Relaxed structures: In0.375Al0.375Ga0.25Sb/In0.8125Ga0.1875P0.8125Sb0.1875 on Al0.375Ga0.625Sb(110)

Each layer is strained to the substrate's lattice, and an alloy is one quasirandom cell.

Bulk In0.375Al0.375Ga0.25Sb, strained in its (110) plane (6 Al, 4 Ga, 6 In and 16 Sb atoms), relaxed in r2SCAN+rVV10:
32
Lattice="8.6691 0 0 0 12.26 0 0 0 9.0442" pbc="T T T"
Sb 2.243 4.56 1.029
Sb 6.42 4.647 1.134
In 0.021 6.22 1.117
Al 4.309 6.207 1.111
Sb 2.165 10.512 1.115
Sb 6.504 10.539 1.112
In 0.016 12.235 1.106
In 4.319 12.228 1.102
In 2.175 3.12 3.433
In 6.496 3.106 3.444
Sb 4.318 7.64 3.398
Al 2.18 9.199 3.426
Al 6.484 9.196 3.432
Sb 0.005 1.415 3.495
Sb 4.332 1.407 3.484
Sb 0.01 7.714 3.486
Sb 2.169 4.689 5.749
Sb 6.502 4.777 5.658
Al 0.021 6.221 5.671
Al 4.315 6.224 5.666
Sb 2.176 10.678 5.664
Sb 6.496 10.704 5.68
Ga 0.017 12.197 5.681
Al 4.32 12.215 5.677
Sb 0.088 1.51 7.814
Sb 4.25 1.503 7.816
Sb 8.668 7.746 7.826
Ga 2.178 3.098 7.862
In 6.498 3.108 7.87
Sb 4.335 7.672 7.902
Ga 2.184 9.193 7.87
Ga 6.485 9.2 7.876

Bulk In0.8125Ga0.1875P0.8125Sb0.1875, strained in its (110) plane (3 Ga, 13 In, 13 P and 3 Sb atoms), relaxed in r2SCAN+rVV10:
32
Lattice="8.6691 0 0 0 12.26 0 0 0 8.2016" pbc="T T T"
P 6.548 4.513 0.87
In 4.389 6.015 0.896
In 4.38 12.065 0.908
P 2.119 4.678 0.981
In 8.611 6.165 0.969
P 6.558 10.578 0.99
P 2.131 10.779 0.963
In 8.645 12.207 0.981
In 6.643 3.009 2.93
Sb 4.416 7.79 3.048
P 8.585 7.795 3.041
P 0.028 1.484 3.06
Sb 4.307 1.513 3.07
In 2.029 3.172 3.078
In 2.04 9.322 3.058
Ga 6.642 9.264 3.076
Sb 6.524 4.539 5.232
P 2.09 4.683 5.181
In 0.037 6.293 5.154
P 6.56 10.578 5.168
P 2.134 10.775 5.189
In 8.627 12.237 5.179
In 4.23 6.137 5.261
In 4.4 12.096 5.269
P 4.437 1.56 7.212
P 8.572 1.58 7.204
In 2.141 3.022 7.19
P 4.423 7.794 7.21
P 8.584 7.816 7.199
In 2.155 9.167 7.197
Ga 6.535 9.155 7.18
Ga 6.525 2.899 7.28

A superlattice of the two layers (12 Al, 14 Ga, 38 In, 26 P and 38 Sb atoms), relaxed in r2SCAN:
128
Lattice="8.6691 0 0 0 12.26 0 0 0 34.4916" pbc="T T T"
Sb 6.402 4.567 1.023
Al 4.394 6.325 1.02
In 8.615 6.269 1.018
In 4.383 0.093 1.099
In 8.624 0.065 1.082
Sb 2.27 4.728 1.079
Sb 6.495 10.541 1.066
Sb 2.177 10.692 1.248
Sb 4.345 7.7 3.367
Sb 0.001 7.763 3.428
Al 6.492 9.275 3.438
Sb 4.351 1.512 3.499
Sb 8.662 1.518 3.478
In 2.18 3.223 3.45
In 6.499 3.238 3.468
Al 2.188 9.254 3.466
Ga 0.028 0.025 5.662
Al 4.318 0.033 5.672
Sb 6.506 4.886 5.687
Al 0.03 6.318 5.654
Al 4.312 6.32 5.655
Sb 2.177 10.744 5.692
Sb 6.504 10.791 5.684
Sb 2.172 4.776 5.778
Sb 0.093 1.592 7.804
Sb 4.251 1.582 7.813
Sb 0.001 7.83 7.823
Ga 2.181 3.182 7.892
In 6.501 3.19 7.881
Sb 4.334 7.766 7.892
Ga 2.18 9.282 7.906
Ga 6.49 9.289 7.894
In 4.323 0.046 10.14
In 0.013 0.068 10.146
Sb 2.245 4.64 10.114
Al 4.313 6.285 10.129
Sb 6.421 4.725 10.194
In 0.021 6.303 10.161
Sb 2.16 10.603 10.189
Sb 6.509 10.617 10.195
Sb 4.316 7.724 12.4
Sb 0.006 1.513 12.532
Sb 4.331 1.487 12.518
In 2.183 3.218 12.546
In 6.489 3.196 12.518
Sb 0.011 7.794 12.539
Al 2.182 9.283 12.497
Al 6.482 9.278 12.533
Ga 0.015 0.009 14.694
Al 4.317 0.06 14.719
Sb 6.487 4.866 14.738
Al 0.022 6.298 14.721
Al 4.309 6.343 14.669
Sb 2.178 10.752 14.74
Sb 6.49 10.778 14.813
Sb 2.18 4.766 14.89
Sb 0.075 1.552 16.84
Sb 4.247 1.577 16.88
Sb 4.339 7.806 16.876
Sb 8.663 7.799 16.895
In 6.516 3.197 16.965
Ga 2.147 9.301 16.996
Ga 2.136 3.185 17.061
Ga 6.522 9.319 17.097
P 2.099 4.542 19.029
In 4.321 5.914 18.986
P 2.12 10.622 18.956
In 4.335 11.931 18.966
P 6.554 4.599 19.073
In 8.66 6.109 19.126
P 6.563 10.571 19.145
In 0.013 12.116 19.072
In 6.644 2.907 20.98
P 0.034 1.391 21.141
Sb 4.307 1.411 21.112
In 2.032 3.057 21.139
Sb 4.406 7.714 21.12
In 2.042 9.233 21.116
P 8.596 7.733 21.163
Ga 6.639 9.182 21.169
P 2.095 4.594 23.229
In 0.036 6.195 23.248
P 2.137 10.702 23.242
Sb 6.522 4.436 23.293
In 4.236 6.051 23.336
P 6.554 10.492 23.254
In 4.404 12.023 23.341
In 8.623 12.149 23.266
In 2.141 2.941 25.246
P 4.435 1.477 25.293
P 8.571 1.495 25.289
P 4.421 7.701 25.299
P 8.586 7.729 25.282
In 2.157 9.089 25.256
Ga 6.532 9.064 25.255
Ga 6.523 2.818 25.355
P 6.545 4.431 27.149
P 2.119 4.591 27.24
In 4.384 5.936 27.207
P 2.134 10.688 27.239
In 4.377 11.988 27.199
In 8.612 6.08 27.253
P 6.552 10.491 27.255
In 8.645 12.118 27.269
In 6.644 2.923 29.203
In 2.031 3.073 29.323
P 8.582 7.711 29.32
In 2.043 9.228 29.335
Ga 6.636 9.176 29.323
P 0.026 1.391 29.353
Sb 4.312 1.421 29.382
Sb 4.415 7.686 29.396
P 2.084 4.599 31.411
In 0.048 6.212 31.437
P 6.553 10.493 31.394
Sb 6.539 4.46 31.504
P 2.133 10.689 31.472
In 8.624 12.147 31.488
In 4.228 6.014 31.623
In 4.394 11.987 31.584
Ga 6.52 9.031 33.335
In 2.156 2.943 33.393
P 8.592 7.773 33.445
P 4.416 1.507 33.477
P 8.578 1.534 33.489
Ga 6.496 2.789 33.514
In 2.174 9.086 33.468
P 4.426 7.697 33.565
